Relaxed point defects in Ga2LiNaMg4Te8 (P-42m)

Each is one defect in a periodic cell, named by the atoms that it adds and removes. Nearby atoms may have rearranged, and its site needn't be the most stable one. Unless it was free, the lattice is the bulk crystal's, which may come from another functional.

One Te vacancy (Ga8Li4Mg16Na4Te31, charge +2), relaxed in r2SCAN+rVV10:
63
Lattice="-13.1409 0 0 0 -13.1409 0 -6.5704 -6.5704 12.0968" pbc="T T T"
Na -3.164 -3.16 0.255
Na -10.057 -10.036 0.365
Te -5.135 -11.623 1.517
Te -8.076 -8.077 1.485
Te -1.566 -8.078 1.482
Te -11.619 -5.137 1.512
Te -5.086 -5.084 1.492
Te -8.079 -1.568 1.488
Te -1.203 -1.202 1.589
Mg -3.322 -13.057 2.997
Mg -6.524 -9.764 3.037
Mg -9.767 -6.532 3.036
Mg -3.325 -6.544 3.031
Mg -13.048 -3.316 2.984
Mg -6.55 -3.334 3.038
Mg -9.288 -13.572 3.634
Mg -13.578 -9.319 3.614
Te -4.81 -14.85 4.507
Te -14.848 -4.794 4.493
Te -11.46 -14.862 4.647
Te -8.223 -11.302 4.635
Te -11.305 -8.258 4.606
Te -4.792 -8.306 4.639
Te -8.314 -4.803 4.643
Te -14.869 -11.47 4.661
Li -6.468 -13.113 6.023
Li -6.582 -6.594 6.011
Li -13.106 -6.484 5.986
Ga -3.255 -3.254 5.96
Ga -9.911 -16.442 6.096
Li -13.129 -13.141 6.142
Ga -16.432 -9.897 6.101
Ga -9.868 -9.871 6.117
Te -4.824 -4.836 7.347
Te -8.316 -14.809 7.42
Te -14.786 -8.303 7.416
Te -14.881 -14.881 7.463
Te -4.804 -11.479 7.53
Te -11.412 -11.418 7.513
Te -8.302 -8.293 7.495
Te -11.509 -4.813 7.514
Mg -6.485 -16.356 8.85
Mg -9.966 -6.596 8.946
Mg -16.355 -6.505 8.855
Mg -6.614 -9.959 8.955
Mg -13.247 -16.425 9.1
Mg -16.412 -13.229 9.092
Mg -9.844 -13.126 9.065
Mg -13.111 -9.84 9.064
Te -8.111 -18.123 10.355
Te -18.146 -8.106 10.361
Te -11.653 -14.652 10.522
Te -14.645 -11.64 10.526
Te -14.785 -18.201 10.647
Te -18.195 -14.761 10.631
Te -8.093 -11.613 10.631
Te -11.61 -8.077 10.63
Ga -6.904 -6.89 11.48
Ga -13.146 -13.143 12.042
Na -9.905 -16.471 12.075
Ga -6.563 -13.172 12.069
Na -16.477 -9.895 12.07
Ga -13.176 -6.561 12.075

One Te vacancy (Ga8Li4Mg16Na4Te31, charge -2), relaxed in r2SCAN+rVV10:
63
Lattice="-13.1409 0 0 0 -13.1409 0 -6.5704 -6.5704 12.0968" pbc="T T T"
Na -3.172 -9.828 0.028
Na -9.854 -3.158 0.002
Ga -6.685 -13.11 0.067
Ga -12.6 -12.581 0.052
Ga -13.114 -6.683 0.067
Na -3.164 -3.164 0.14
Na -10.32 -10.304 0.406
Te -1.253 -1.253 1.441
Te -5.066 -11.627 1.531
Te -8.162 -8.162 1.451
Te -11.624 -5.063 1.525
Te -5.107 -5.111 1.529
Te -1.253 -8.262 1.721
Te -8.264 -1.263 1.706
Mg -3.182 -13.17 2.97
Mg -3.228 -6.683 2.994
Mg -13.182 -3.195 2.964
Mg -6.674 -3.223 2.989
Mg -10.381 -12.593 3.081
Mg -12.578 -10.41 3.08
Mg -6.588 -9.848 3.057
Mg -9.844 -6.583 3.053
Te -4.825 -14.875 4.494
Te -11.43 -14.835 4.546
Te -14.889 -4.828 4.496
Te -14.827 -11.411 4.553
Te -8.287 -11.387 4.636
Te -11.384 -8.298 4.621
Te -4.85 -8.295 4.616
Te -8.297 -4.839 4.611
Li -6.559 -13.165 5.949
Li -13.159 -6.563 5.928
Ga -9.909 -16.396 6.002
Li -13.128 -13.132 6.012
Ga -16.399 -9.896 6.018
Ga -3.307 -3.3 5.976
Ga -9.788 -9.787 6.07
Li -6.577 -6.579 6.123
Te -14.876 -14.887 7.437
Te -8.316 -14.825 7.416
Te -4.833 -11.5 7.449
Te -14.81 -8.304 7.418
Te -11.483 -4.847 7.434
Te -11.391 -11.39 7.479
Te -4.822 -4.821 7.474
Te -8.298 -8.301 7.605
Mg -13.203 -16.462 9.041
Mg -6.652 -16.428 9
Mg -16.448 -13.223 9.048
Mg -9.86 -13.138 9.029
Mg -13.142 -9.867 9.03
Mg -16.404 -6.635 8.992
Mg -6.515 -9.936 9.061
Mg -9.932 -6.532 9.071
Te -18.201 -8.078 10.427
Te -8.114 -18.196 10.459
Te -11.652 -14.673 10.548
Te -14.772 -18.155 10.634
Te -18.174 -14.772 10.622
Te -14.68 -11.651 10.554
Te -8.062 -11.715 10.634
Te -11.726 -8.07 10.637
Ga -13.186 -13.184 12.075

One Te vacancy (Ga8Li4Mg16Na4Te31, charge +1, atomic moments summing to 0.5 μB), relaxed in r2SCAN+rVV10:
63
Lattice="-13.1409 0 0 0 -13.1409 0 -6.5704 -6.5704 12.0968" pbc="T T T"
Ga -6.593 -13.131 0.009
Na -10.117 -10.087 0.39
Na -3.037 -3.027 0.362
Te -8.069 -8.071 1.434
Te -5.052 -5.055 1.443
Te -1.58 -8.075 1.501
Te -11.642 -5.11 1.543
Te -8.079 -1.578 1.517
Te -5.111 -11.637 1.558
Te -1.035 -1.03 1.687
Mg -3.273 -13.144 2.972
Mg -6.52 -9.748 3.018
Mg -9.755 -6.523 3.007
Mg -3.356 -6.547 3.034
Mg -6.551 -3.368 3.034
Mg -13.143 -3.27 2.961
Mg -13.608 -9.329 3.642
Mg -9.288 -13.614 3.691
Te -4.818 -14.876 4.503
Te -14.867 -4.814 4.5
Te -8.246 -11.286 4.587
Te -11.288 -8.279 4.554
Te -11.474 -14.905 4.662
Te -14.912 -11.474 4.672
Te -4.825 -8.29 4.667
Te -8.305 -4.832 4.664
Li -6.466 -13.082 5.944
Li -13.071 -6.494 5.925
Ga -3.261 -3.265 5.97
Li -13.133 -13.141 6.12
Ga -16.453 -9.9 6.118
Ga -9.856 -9.859 6.11
Li -6.585 -6.589 6.108
Ga -9.926 -3.326 6.112
Te -8.309 -14.781 7.364
Te -14.765 -8.295 7.381
Te -4.808 -4.815 7.394
Te -14.877 -14.88 7.465
Te -4.838 -11.497 7.517
Te -11.411 -11.409 7.499
Te -8.321 -8.31 7.53
Te -11.515 -4.858 7.513
Mg -6.522 -16.34 8.869
Mg -16.333 -6.52 8.881
Mg -9.81 -13.097 9.049
Mg -6.537 -9.9 9.026
Mg -9.899 -6.526 9.033
Mg -13.224 -16.433 9.087
Mg -16.416 -13.215 9.084
Mg -13.085 -9.805 9.061
Te -8.063 -18.082 10.375
Te -18.094 -8.064 10.367
Te -11.622 -14.645 10.497
Te -14.637 -11.617 10.506
Te -18.197 -14.734 10.64
Te -14.751 -18.187 10.664
Te -8.093 -11.58 10.656
Te -11.585 -8.069 10.666
Ga -7.373 -7.367 11.126
Ga -13.123 -13.127 12.004
Na -9.885 -16.507 12.056
Ga -6.57 -13.153 12.088
Na -16.505 -9.879 12.052

One Na vacancy (Ga8Li4Mg16Na3Te32, charge -1), relaxed in r2SCAN+rVV10:
63
Lattice="-13.1409 0 0 0 -13.1409 0 -6.5704 -6.5704 12.0968" pbc="T T T"
Ga -13.07 -13.069 0.014
Ga -6.641 -6.638 0.016
Na -9.855 -3.284 -0.001
Te -11.488 -11.487 1.345
Te -8.22 -8.216 1.353
Te -5.088 -11.637 1.546
Te -5.112 -5.112 1.531
Te -8.073 -1.48 1.548
Te -1.452 -1.453 1.537
Te -1.483 -8.073 1.55
Te -11.638 -5.085 1.553
Mg -9.9 -13.066 2.988
Mg -13.068 -9.902 2.988
Mg -6.644 -9.814 2.992
Mg -9.812 -6.64 2.995
Mg -3.282 -13.125 3.057
Mg -3.291 -6.584 3.057
Mg -13.129 -3.282 3.062
Mg -6.584 -3.291 3.056
Te -4.84 -14.872 4.591
Te -11.396 -14.843 4.59
Te -14.843 -11.396 4.591
Te -8.302 -11.412 4.601
Te -11.414 -8.301 4.597
Te -4.867 -8.315 4.592
Te -8.315 -4.865 4.596
Te -14.876 -4.84 4.596
Ga -3.286 -16.423 6.049
Li -6.571 -13.14 6.041
Ga -9.857 -9.854 6.031
Ga -3.284 -9.854 6.042
Li -13.133 -6.577 6.041
Ga -9.855 -3.282 6.044
Li -13.139 -13.144 6.056
Li -6.564 -6.569 6.058
Te -14.87 -14.87 7.484
Te -8.273 -14.886 7.499
Te -11.405 -11.406 7.493
Te -4.82 -11.437 7.496
Te -14.884 -8.274 7.495
Te -8.304 -8.305 7.49
Te -11.436 -4.823 7.496
Te -4.838 -4.838 7.486
Mg -9.847 -13.151 9.031
Mg -13.152 -9.851 9.03
Mg -6.557 -9.864 9.026
Mg -9.861 -6.56 9.025
Mg -13.213 -16.468 9.095
Mg -6.494 -16.385 9.1
Mg -16.466 -13.216 9.099
Mg -16.383 -6.498 9.095
Te -8.056 -18.211 10.535
Te -11.66 -14.639 10.535
Te -14.644 -11.656 10.539
Te -18.212 -8.055 10.534
Te -8.022 -11.686 10.558
Te -11.689 -8.021 10.553
Te -14.8 -18.052 10.737
Te -18.056 -14.795 10.742
Ga -13.218 -19.634 12.067
Na -9.855 -16.423 12.09
Ga -19.637 -13.213 12.075
Na -9.853 -9.853 12.095

One Mg vacancy (Ga8Li4Mg15Na4Te32, charge -2), relaxed in r2SCAN+rVV10:
63
Lattice="-13.1409 0 0 0 -13.1409 0 -6.5704 -6.5704 12.0968" pbc="T T T"
Ga -13.087 -13.136 0.09
Ga -0.057 -6.579 0.098
Na -10.054 -9.942 0.217
Na -3.093 -9.76 0.214
Te -5.037 -11.638 1.528
Te -8.092 -8.078 1.529
Te -11.586 -5.013 1.507
Te -1.546 -1.561 1.513
Te -8.058 -1.465 1.547
Te -5.078 -5.113 1.555
Te -11.891 -11.625 1.767
Te -1.247 -8.095 1.778
Mg -9.922 -13.073 3.001
Mg -3.223 -6.653 3.012
Mg -3.205 -13.097 3.116
Mg -6.569 -9.865 3.055
Mg -9.92 -6.609 3.114
Mg -13.14 -3.295 3.052
Mg -6.568 -3.288 3.062
Te -14.835 -11.218 4.421
Te -11.446 -8.481 4.412
Te -11.413 -14.859 4.598
Te -4.828 -14.863 4.594
Te -8.277 -11.44 4.601
Te -4.876 -8.281 4.611
Te -14.878 -4.858 4.603
Te -8.306 -4.843 4.606
Li -13.204 -12.973 5.888
Ga -9.862 -9.782 5.948
Li -13.071 -6.735 5.89
Ga -16.401 -16.416 6.035
Ga -3.285 -9.931 5.962
Ga -9.882 -3.287 6.034
Li -6.575 -13.157 6.056
Li -6.565 -6.568 6.067
Te -14.831 -14.832 7.447
Te -11.386 -11.399 7.441
Te -14.894 -8.313 7.447
Te -11.444 -4.88 7.444
Te -8.311 -14.895 7.498
Te -4.851 -11.434 7.491
Te -8.293 -8.299 7.49
Te -4.827 -4.814 7.497
Mg -13.134 -16.426 9.022
Mg -16.446 -13.178 9.029
Mg -9.875 -13.131 9.017
Mg -13.142 -9.862 8.955
Mg -6.567 -9.865 9.033
Mg -16.394 -6.569 9.018
Mg -9.834 -6.548 9.024
Mg -6.574 -16.433 9.084
Te -14.597 -11.684 10.513
Te -18.213 -8.045 10.532
Te -11.693 -8.034 10.508
Te -8.074 -18.226 10.601
Te -14.696 -18.14 10.607
Te -11.581 -14.7 10.599
Te -18.224 -14.632 10.596
Te -8.07 -11.657 10.552
Na -9.925 -9.877 12.045
Na -16.367 -9.831 12.028
Ga -13.145 -19.661 12.092
Ga -13.133 -13.189 12.092

One Mg vacancy (Ga8Li4Mg15Na4Te32, charge -1, atomic moments summing to 0.6 μB), relaxed in r2SCAN+rVV10:
63
Lattice="-13.1409 0 0 0 -13.1409 0 -6.5704 -6.5704 12.0968" pbc="T T T"
Ga -13.106 -13.132 0.042
Ga -0.042 -6.588 0.045
Na -10.096 -9.957 0.263
Na -3.043 -9.742 0.273
Te -5.044 -11.618 1.514
Te -8.091 -8.094 1.513
Te -5.064 -5.109 1.543
Te -11.61 -5.026 1.5
Te -8.06 -1.467 1.543
Te -1.532 -1.548 1.506
Te -11.979 -11.652 1.831
Te -1.144 -8.068 1.859
Mg -9.933 -13.108 3
Mg -3.211 -6.619 3.014
Mg -3.232 -13.101 3.065
Mg -6.573 -9.863 3.055
Mg -9.893 -6.598 3.059
Mg -13.147 -3.295 3.055
Mg -6.563 -3.289 3.059
Te -14.802 -11.289 4.467
Te -11.476 -8.395 4.468
Te -11.416 -14.878 4.6
Te -4.825 -14.851 4.586
Te -8.311 -11.433 4.576
Te -4.845 -8.286 4.583
Te -8.308 -4.854 4.595
Te -14.876 -4.842 4.612
Li -13.163 -13.049 5.938
Ga -16.408 -16.405 6.039
Li -6.579 -13.148 6.034
Ga -3.25 -9.879 5.964
Ga -9.9 -9.831 5.954
Li -13.11 -6.664 5.954
Li -6.56 -6.574 6.046
Ga -9.876 -3.299 6.033
Te -8.306 -14.888 7.473
Te -14.829 -14.841 7.46
Te -11.41 -11.415 7.456
Te -4.821 -11.429 7.452
Te -14.877 -8.299 7.465
Te -8.318 -8.308 7.453
Te -11.437 -4.867 7.463
Te -4.833 -4.82 7.479
Mg -16.438 -13.176 9.026
Mg -9.875 -13.153 9.01
Mg -13.144 -9.864 8.982
Mg -6.568 -9.873 8.991
Mg -16.402 -6.554 9.017
Mg -9.839 -6.554 9.021
Mg -13.133 -16.426 9.052
Mg -6.578 -16.434 9.05
Te -14.598 -11.692 10.524
Te -8.067 -11.666 10.532
Te -18.226 -8.049 10.515
Te -11.696 -8.025 10.513
Te -8.085 -18.203 10.595
Te -14.724 -18.129 10.626
Te -18.217 -14.657 10.585
Te -11.551 -14.714 10.625
Na -9.91 -9.868 12.025
Na -16.374 -9.832 12.028
Ga -13.158 -19.655 12.087
Ga -13.119 -13.193 12.089

One Ga vacancy (Ga7Li4Mg16Na4Te32, charge -3), relaxed in r2SCAN+rVV10:
63
Lattice="-13.1409 0 0 0 -13.1409 0 -6.5704 -6.5704 12.0968" pbc="T T T"
Na -9.946 -9.946 0.08
Na -3.183 -3.181 0.075
Te -11.721 -11.71 1.51
Te -8.077 -8.074 1.529
Te -5.059 -5.057 1.52
Te -1.422 -1.415 1.519
Te -5.063 -11.665 1.561
Te -1.479 -8.083 1.559
Te -11.664 -5.054 1.555
Te -8.09 -1.479 1.551
Mg -3.226 -13.3 3.008
Mg -9.922 -12.976 2.997
Mg -12.982 -9.917 3.007
Mg -13.306 -3.222 3.003
Mg -6.558 -9.868 3.066
Mg -9.869 -6.552 3.062
Mg -3.279 -6.586 3.061
Mg -6.588 -3.274 3.057
Te -11.401 -14.878 4.514
Te -14.887 -11.396 4.52
Te -4.879 -14.882 4.641
Te -8.271 -11.401 4.644
Te -11.4 -8.266 4.643
Te -4.855 -8.289 4.633
Te -14.887 -4.873 4.641
Te -8.29 -4.85 4.629
Li -13.141 -13.143 5.935
Ga -9.896 -16.385 6.008
Li -6.575 -13.145 6.05
Ga -16.39 -9.891 6.017
Li -13.138 -6.567 6.044
Ga -9.826 -9.824 6.074
Ga -3.32 -3.315 6.073
Li -6.569 -6.574 6.17
Te -8.316 -14.843 7.448
Te -4.825 -11.454 7.442
Te -14.824 -8.319 7.442
Te -11.442 -4.825 7.443
Te -14.855 -14.857 7.465
Te -11.427 -11.431 7.463
Te -8.318 -8.323 7.567
Te -4.819 -4.824 7.567
Mg -13.146 -16.434 9.031
Mg -16.435 -13.156 9.034
Mg -9.848 -13.136 9.033
Mg -13.127 -9.853 9.034
Mg -6.728 -16.495 9.085
Mg -6.412 -9.807 9.073
Mg -16.471 -6.728 9.07
Mg -9.792 -6.413 9.08
Te -14.651 -18.228 10.532
Te -18.236 -14.654 10.533
Te -8.052 -11.632 10.531
Te -18.297 -7.981 10.535
Te -11.632 -8.046 10.527
Te -7.979 -18.309 10.57
Te -11.621 -14.663 10.588
Te -14.657 -11.627 10.58
Na -9.734 -16.55 12.028
Na -16.543 -9.74 12.002
Ga -13.139 -13.14 12.093
Ga -6.573 -13.14 12.094
Ga -13.143 -6.57 12.091

One Ga vacancy (Ga7Li4Mg16Na4Te32, charge -2, atomic moments summing to 0.5 μB), relaxed in r2SCAN+rVV10:
63
Lattice="-13.1409 0 0 0 -13.1409 0 -6.5704 -6.5704 12.0968" pbc="T T T"
Ga -6.569 -6.569 0.003
Na -10.012 -10.003 0.133
Na -3.131 -3.117 0.124
Te -5.048 -11.65 1.531
Te -8.088 -8.089 1.513
Te -1.491 -8.098 1.531
Te -11.648 -5.045 1.529
Te -5.047 -5.048 1.509
Te -8.098 -1.491 1.528
Te -11.798 -11.804 1.588
Te -1.332 -1.336 1.594
Mg -3.233 -13.231 3.037
Mg -9.904 -13.048 3.039
Mg -13.05 -9.912 3.037
Mg -6.546 -9.855 3.049
Mg -3.287 -6.594 3.047
Mg -9.855 -6.547 3.048
Mg -6.595 -3.288 3.045
Mg -13.232 -3.238 3.038
Te -11.381 -14.899 4.574
Te -4.871 -14.872 4.604
Te -14.903 -11.379 4.578
Te -8.269 -11.408 4.609
Te -11.411 -8.271 4.604
Te -4.859 -8.283 4.637
Te -14.876 -4.871 4.609
Te -8.286 -4.856 4.634
Li -13.139 -13.144 5.942
Ga -9.869 -16.412 6.049
Ga -9.852 -9.849 6.029
Ga -3.292 -3.288 6.03
Li -6.571 -13.147 6.056
Ga -16.416 -9.865 6.056
Li -13.137 -6.57 6.055
Li -6.568 -6.575 6.154
Te -14.849 -14.852 7.455
Te -8.308 -14.85 7.487
Te -11.43 -11.433 7.453
Te -4.831 -11.443 7.486
Te -14.839 -8.309 7.486
Te -8.337 -8.334 7.501
Te -11.432 -4.833 7.485
Te -4.806 -4.806 7.5
Mg -13.159 -16.423 9.043
Mg -16.419 -13.166 9.048
Mg -9.862 -13.124 9.045
Mg -13.119 -9.868 9.047
Mg -6.492 -9.812 9.039
Mg -16.472 -6.65 9.04
Mg -6.657 -16.489 9.052
Mg -9.796 -6.484 9.052
Te -7.866 -18.418 10.504
Te -18.41 -7.874 10.464
Te -14.67 -18.211 10.56
Te -18.225 -14.666 10.555
Te -11.623 -14.662 10.591
Te -14.663 -11.622 10.594
Te -8.071 -11.614 10.559
Te -11.62 -8.062 10.551
Na -9.689 -16.601 11.96
Na -16.605 -9.682 11.956
Ga -6.574 -13.139 12.091
Ga -13.143 -6.568 12.089

One interstitial Te atom (Ga8Li4Mg16Na4Te33, charge -2), relaxed in r2SCAN+rVV10:
65
Lattice="-13.1409 0 0 0 -13.1409 0 -6.5704 -6.5704 12.0968" pbc="T T T"
Ga -6.629 -13.115 0.064
Na -9.819 -9.851 0.211
Te -1.474 -8.127 1.423
Te -7.732 -7.978 1.419
Te -11.604 -5.137 1.417
Te -11.709 -11.925 1.473
Te -4.915 -4.976 1.536
Te -5.183 -11.573 1.607
Te -1.572 -1.664 1.62
Te -8.167 -1.413 1.609
Mg -3.295 -13.101 3.026
Mg -12.858 -9.75 3.014
Mg -9.957 -6.903 2.977
Mg -3.263 -6.661 3.037
Mg -6.639 -3.322 3.002
Mg -13.068 -3.394 3.082
Te -9.73 -9.886 3.425
Mg -9.594 -12.886 3.473
Mg -6.843 -10.202 3.506
Te -8.407 -4.976 4.445
Te -4.83 -14.927 4.528
Te -14.785 -11.325 4.459
Te -11.335 -14.901 4.593
Te -4.871 -8.405 4.578
Te -14.899 -4.879 4.629
Te -12.099 -7.635 4.813
Te -7.81 -12.012 5.474
Li -13.166 -13.146 5.932
Ga -10.405 -9.314 5.904
Li -6.609 -6.584 5.94
Ga -16.35 -9.869 5.999
Ga -9.855 -3.418 6.002
Ga -3.318 -3.301 6
Li -6.115 -13.664 6.512
Li -13.521 -6.225 6.541
Te -11.522 -11.25 7.305
Te -8.473 -8.216 7.342
Te -14.866 -14.887 7.436
Te -4.871 -4.892 7.446
Te -4.584 -11.494 7.53
Te -8.23 -15.218 7.555
Te -14.988 -8.284 7.596
Te -11.443 -4.78 7.604
Mg -9.641 -12.999 8.446
Mg -6.716 -10.041 8.562
Mg -13.178 -9.823 9.019
Mg -13.137 -16.312 9.107
Mg -16.567 -6.593 9.122
Mg -9.894 -6.556 9.064
Mg -6.562 -16.658 9.197
Mg -16.258 -13.173 9.151
Te -11.515 -14.358 10.225
Te -8.051 -11.707 10.34
Te -18.493 -8.192 10.315
Te -18.16 -14.72 10.527
Te -14.683 -18.189 10.555
Te -14.612 -11.528 10.64
Te -11.703 -8.042 10.585
Te -8.207 -18.272 10.723
Na -9.775 -9.878 11.897
Na -10.09 -16.287 12.001
Ga -6.579 -13.165 11.976
Ga -12.934 -13.021 11.995
Na -16.541 -9.682 12.007
Ga -6.682 -6.776 12.09

One interstitial Te atom (Ga8Li4Mg16Na4Te33, charge -1, atomic moments summing to 0.6 μB), relaxed in r2SCAN+rVV10:
65
Lattice="-13.1409 0 0 0 -13.1409 0 -6.5704 -6.5704 12.0968" pbc="T T T"
Ga -0.121 -0.07 0.013
Na -9.863 -9.845 0.214
Te -5.071 -11.632 1.428
Te -8.142 -1.514 1.416
Te -11.721 -11.825 1.544
Te -1.497 -8.131 1.469
Te -7.833 -8.008 1.494
Te -11.598 -5.157 1.485
Te -4.982 -4.997 1.549
Te -1.566 -1.608 1.571
Mg -3.321 -13.128 3.019
Mg -3.287 -6.643 3.037
Mg -13.086 -3.351 3.039
Mg -6.643 -3.276 2.996
Mg -13.022 -9.808 3.088
Mg -9.903 -6.821 3.071
Mg -9.619 -13.076 3.23
Mg -6.632 -10.163 3.248
Te -9.542 -10.082 3.689
Te -14.869 -11.38 4.542
Te -8.375 -4.901 4.507
Te -11.367 -14.87 4.563
Te -4.872 -14.888 4.567
Te -4.885 -8.378 4.576
Te -14.896 -4.857 4.572
Te -11.993 -7.766 4.794
Te -7.621 -12.168 4.984
Li -13.152 -13.142 5.958
Ga -3.277 -9.858 6.025
Li -6.61 -6.581 5.951
Ga -9.87 -3.336 5.998
Ga -3.315 -3.295 5.959
Ga -10.341 -9.384 6.052
Li -13.482 -6.253 6.424
Li -6.059 -13.644 6.658
Te -14.888 -14.869 7.404
Te -11.456 -11.347 7.378
Te -8.395 -8.251 7.402
Te -4.868 -4.871 7.407
Te -11.436 -4.77 7.549
Te -8.287 -15.06 7.554
Te -4.699 -11.418 7.594
Te -14.968 -8.292 7.556
Mg -9.772 -13.083 8.813
Mg -6.657 -9.91 8.862
Mg -13.183 -16.348 9.042
Mg -13.181 -9.866 8.99
Mg -9.867 -6.53 9.02
Mg -6.559 -16.58 9.102
Mg -16.308 -13.174 9.108
Mg -16.514 -6.544 9.062
Te -11.648 -14.453 10.358
Te -18.409 -8.053 10.413
Te -14.701 -18.157 10.547
Te -18.182 -14.702 10.526
Te -8.055 -11.678 10.479
Te -11.692 -8.044 10.47
Te -8.169 -18.213 10.633
Te -14.646 -11.558 10.6
Na -9.864 -9.841 11.949
Na -9.997 -16.291 11.96
Ga -6.567 -13.182 12.049
Na -16.602 -9.788 11.963
Ga -13.18 -6.567 12.045
Ga -13.054 -13.026 12.057

One interstitial Ga atom (Ga9Li4Mg16Na4Te32, charge +3), relaxed in r2SCAN+rVV10:
65
Lattice="-13.1409 0 0 0 -13.1409 0 -6.5704 -6.5704 12.0968" pbc="T T T"
Ga -0.051 -6.546 0.025
Na -9.873 -3.248 0.01
Ga -6.543 -0.054 0.032
Na -3.28 -3.276 0.671
Te -5.081 -11.619 1.53
Te -11.602 -5.102 1.528
Te -11.546 -11.559 1.639
Te -1.485 -8.113 1.559
Te -5.32 -5.324 1.587
Te -8.098 -1.493 1.566
Te -1.237 -1.244 1.618
Te -8.144 -8.154 1.671
Ga -9.866 -9.867 2.798
Mg -3.279 -13.055 3.041
Mg -3.323 -6.67 3.032
Mg -13.042 -3.286 3.024
Mg -6.661 -3.33 3.046
Mg -9.908 -13.314 3.145
Mg -13.313 -9.933 3.141
Mg -6.383 -9.826 3.142
Mg -9.806 -6.395 3.151
Te -4.803 -14.925 4.423
Te -14.941 -4.784 4.394
Te -8.404 -11.315 4.561
Te -11.316 -8.411 4.558
Te -11.472 -14.907 4.724
Te -14.908 -11.475 4.737
Te -4.818 -8.255 4.74
Te -8.255 -4.818 4.752
Ga -3.294 -3.289 5.946
Li -6.39 -13.356 6.04
Li -13.343 -6.401 5.961
Ga -9.879 -16.435 6.13
Li -13.18 -13.193 6.135
Ga -16.423 -9.855 6.129
Li -6.565 -6.574 6.156
Ga -9.872 -9.872 6.312
Te -11.442 -4.964 7.438
Te -4.805 -4.82 7.436
Te -14.915 -14.928 7.453
Te -8.336 -14.796 7.482
Te -4.931 -11.412 7.46
Te -14.762 -8.306 7.458
Te -11.455 -11.458 7.571
Te -8.297 -8.299 7.589
Mg -13.193 -16.54 8.924
Mg -6.547 -16.379 8.906
Mg -16.507 -13.188 8.919
Mg -16.348 -6.547 8.912
Mg -9.818 -13.1 9.143
Mg -6.649 -9.967 9.118
Mg -13.103 -9.818 9.134
Mg -9.969 -6.648 9.111
Te -8.099 -18.143 10.424
Te -11.681 -14.745 10.45
Te -18.152 -8.084 10.41
Te -14.583 -18.309 10.547
Te -18.327 -14.564 10.502
Te -14.762 -11.655 10.469
Te -8.221 -11.528 10.806
Te -11.535 -8.219 10.797
Na -16.435 -16.397 11.717
Ga -6.684 -6.677 11.719
Ga -13.126 -13.112 11.787
Na -9.853 -16.423 12.093

Te in place of one Na atom (Ga8Li4Mg16Na3Te33, charge +1), relaxed in r2SCAN+rVV10:
64
Lattice="-13.1409 0 0 0 -13.1409 0 -6.5704 -6.5704 12.0968" pbc="T T T"
Na -3.319 -9.852 0.012
Na -9.857 -3.308 0.015
Ga -6.508 -13.154 0.13
Ga -13.161 -6.503 0.141
Ga -6.516 -6.508 0.063
Te -8.098 -8.101 1.336
Te -1.619 -1.62 1.502
Te -5.069 -11.608 1.619
Te -1.527 -8.06 1.567
Te -11.608 -5.068 1.622
Te -5.007 -5.002 1.567
Te -8.066 -1.514 1.565
Te -11.845 -11.816 1.657
Mg -6.631 -9.748 3.011
Mg -9.749 -6.637 3.008
Mg -3.265 -13.147 3.082
Mg -3.284 -6.526 3.122
Mg -13.147 -3.266 3.087
Mg -6.532 -3.276 3.117
Mg -9.75 -13.145 3.157
Mg -13.154 -9.729 3.167
Te -11.419 -14.824 4.612
Te -4.829 -14.832 4.644
Te -14.821 -11.418 4.609
Te -8.26 -11.351 4.628
Te -4.847 -8.301 4.596
Te -11.356 -8.247 4.639
Te -8.3 -4.85 4.586
Te -14.836 -4.827 4.648
Ga -16.412 -16.408 6.042
Ga -3.282 -9.864 6.025
Li -6.583 -6.587 6.025
Ga -9.858 -3.286 6.019
Li -13.107 -13.113 6.117
Li -6.559 -13.119 6.065
Ga -9.839 -9.837 6.077
Li -13.118 -6.555 6.076
Te -4.848 -4.847 7.421
Te -14.861 -14.859 7.501
Te -8.275 -14.897 7.452
Te -11.377 -11.378 7.533
Te -4.799 -11.435 7.494
Te -14.892 -8.282 7.457
Te -8.282 -8.284 7.52
Te -11.431 -4.792 7.495
Mg -6.556 -16.482 8.997
Mg -9.804 -13.162 9
Mg -13.155 -9.807 9.008
Mg -6.511 -9.847 9.004
Mg -16.485 -6.564 8.988
Mg -9.851 -6.518 9.002
Mg -13.08 -16.301 9.055
Mg -16.305 -13.082 9.056
Te -14.543 -18.296 10.496
Te -18.287 -14.548 10.523
Te -7.963 -11.696 10.505
Te -11.686 -7.972 10.516
Te -8.082 -18.193 10.573
Te -11.589 -14.561 10.584
Te -14.573 -11.584 10.587
Te -18.201 -8.068 10.578
Te -17.023 -17.029 11.637
Na -9.91 -9.923 11.858
Ga -6.727 -6.712 12.045
